Relaxed point defects in Pd7InSi2 (I4/mmm)

Each is one defect in a periodic cell, named by the atoms that it adds and removes. Nearby atoms may have rearranged, and its site needn't be the most stable one. Unless it was free, the lattice is the bulk crystal's, which may come from another functional.

One Si vacancy (In9Pd63Si17), relaxed in r2SCAN:
89
Lattice="11.9429 0 0 -5.9714 -5.9714 9.8043 0 -23.8858 19.6085" pbc="T T T"
Pd 3.977 -1.99 2.071
Pd 7.965 -1.99 2.071
Pd 0 -1.944 2.098
Si 3.981 -3.981 3.418
Si 7.962 -3.981 3.418
Si 0 -3.931 3.413
Pd 3.979 -5.971 4.906
Pd 7.964 -5.971 4.906
Pd 1.987 -3.978 4.894
Pd 5.971 -3.979 4.906
Pd 9.956 -3.978 4.894
Si 1.987 -5.971 6.383
Si 5.971 -5.971 6.389
Si 9.956 -5.971 6.383
Pd 1.994 -7.969 7.726
Pd 5.971 -7.963 7.74
Pd 9.949 -7.969 7.726
Pd 0 -5.971 7.737
Pd 3.98 -5.971 7.74
Pd 7.963 -5.971 7.74
In 0 -11.943 9.812
In 3.981 -11.943 9.805
In 7.961 -11.943 9.805
Pd 5.971 -9.953 9.81
Pd 1.998 -9.945 9.803
Pd 9.945 -9.945 9.803
In 0 -7.961 9.805
In -3.994 -7.949 9.828
In 3.994 -7.949 9.828
Pd 0 -13.933 11.873
Pd 3.981 -13.937 11.875
Pd 7.962 -13.937 11.875
Pd -1.99 -11.943 11.873
Pd 1.99 -11.943 11.873
Pd 5.971 -11.943 11.892
Pd 0 -9.953 11.873
Pd -3.981 -9.949 11.875
Pd 3.981 -9.949 11.875
Si 5.971 -13.983 13.217
Si -1.99 -13.933 13.222
Si 1.99 -13.933 13.222
Pd 1.994 -15.928 14.699
Pd 5.971 -15.944 14.692
Pd 9.949 -15.928 14.699
Pd 0 -13.935 14.71
Pd 3.985 -13.937 14.699
Pd 7.958 -13.937 14.699
Pd 5.971 -11.943 14.699
Si 0 -15.927 16.187
Si 4.001 -15.944 16.154
Si 7.942 -15.944 16.154
Pd 1.997 -19.908 17.53
Pd 5.971 -19.899 17.541
Pd 9.946 -19.908 17.53
Pd 0 -17.914 17.541
Pd 3.987 -17.914 17.541
Pd 7.956 -17.914 17.541
Pd -1.997 -15.921 17.53
Pd 1.997 -15.921 17.53
Pd 5.971 -15.929 17.541
Pd 0 -23.886 19.626
Pd 3.982 -23.886 19.615
Pd 7.961 -23.886 19.615
In -1.977 -21.908 19.632
In 1.977 -21.908 19.632
In 5.971 -21.896 19.609
Pd 0 -19.904 19.615
Pd 3.973 -19.912 19.607
Pd 7.969 -19.912 19.607
Pd -1.944 -23.886 21.706
Pd 1.944 -23.886 21.706
Pd 5.971 -23.886 21.696
Pd -3.977 -21.895 21.679
Pd 0 -21.941 21.706
Pd 3.977 -21.895 21.679
Si -3.931 -23.886 23.022
Si 3.931 -23.886 23.022
Pd 0 -25.857 24.496
Pd 3.978 -25.872 24.503
Pd 7.965 -25.872 24.503
Pd -1.971 -23.886 24.496
Pd 1.971 -23.886 24.496
Pd 5.971 -23.886 24.503
Si -1.97 -25.856 25.959
Si 1.97 -25.856 25.959
Si 5.971 -25.873 25.992
Pd -1.994 -27.86 27.334
Pd 1.994 -27.86 27.334
Pd 5.971 -27.866 27.349
